Relaxed structures from a DFT study of gaseous BH3(SMe2); name: (dimethyl sulfide)trihydridoboron

They can include metastable forms and fragments. An ion may have rearranged or come apart. Learned potentials proposed many of the starting structures.

The neutral form of BH3(SMe2) (1 B, 2 C, 9 H and 1 S atoms, singlet), relaxed in ωB97X-D3(BJ):
13
pbc="F F F"
B -0.161 -1.67 -0.422
H -0.831 -2.326 0.348
H 1.023 -1.615 -0.151
H -0.409 -1.877 -1.591
C -0.256 0.523 1.507
S -0.815 0.135 -0.146
C 0.314 1.13 -1.112
H -0.833 -0.11 2.194
H -0.442 1.582 1.732
H 0.811 0.279 1.599
H 1.348 0.851 -0.867
H 0.116 0.901 -2.167
H 0.136 2.197 -0.923

The cation of BH3(SMe2) (1 B, 2 C, 9 H and 1 S atoms, charge +1, doublet), relaxed in ωB97X-D3(BJ):
13
pbc="F F F"
B -0.3 -1.597 -0.292
H -0.585 -2.344 0.582
H 0.712 -1.816 -1.032
H -0.372 -2.016 -1.494
C -0.326 0.576 1.582
S -0.75 0.193 -0.121
C 0.442 1.121 -1.09
H -0.974 -0.041 2.218
H -0.55 1.638 1.744
H 0.733 0.357 1.773
H 1.466 0.893 -0.768
H 0.288 0.85 -2.144
H 0.215 2.187 -0.956

The neutral form of BH2(SMe2) (1 B, 2 C, 8 H and 1 S atoms, doublet), relaxed in ωB97X-D3(BJ):
12
pbc="F F F"
B 0.723 1.729 -0.126
H 0.968 1.726 1.046
H 0.931 2.588 -0.924
C -1.505 -0.134 0.249
S -0.071 0.229 -0.799
C 0.926 -1.19 -0.269
H -2.247 0.637 0.052
H -1.202 -0.096 1.295
H -1.908 -1.116 -0.005
H 1.124 -1.108 0.8
H 1.862 -1.147 -0.822
H 0.398 -2.117 -0.497

The cation of BH2(SMe2) (1 B, 2 C, 8 H and 1 S atoms, charge +1, singlet), relaxed in ωB97X-D3(BJ):
12
pbc="F F F"
B 0.602 1.749 -0.066
H -0.106 2.535 0.466
H 1.746 1.868 -0.344
C -1.495 -0.221 0.544
S -0.208 0.201 -0.641
C 1.007 -1.124 -0.552
H -2.186 0.622 0.569
H -1.063 -0.404 1.526
H -2.004 -1.106 0.165
H 1.335 -1.27 0.475
H 1.838 -0.83 -1.193
H 0.533 -2.022 -0.947

The anion of BH2(SMe2) (1 B, 2 C, 8 H and 1 S atoms, charge -1, singlet), relaxed in ωB97X-D3(BJ):
12
pbc="F F F"
B -0.271 1.955 0.295
H -1.328 1.471 0.609
H 0.251 2.805 0.973
C 0.39 -1.614 1.201
S 0.594 1.467 -1.12
C -0.11 0.105 -1.964
H -0.429 -1.165 1.767
H 1.339 -1.315 1.653
H 0.3 -2.704 1.231
H 0.101 0.227 -3.03
H -1.186 0.031 -1.779
H 0.349 -1.263 0.165
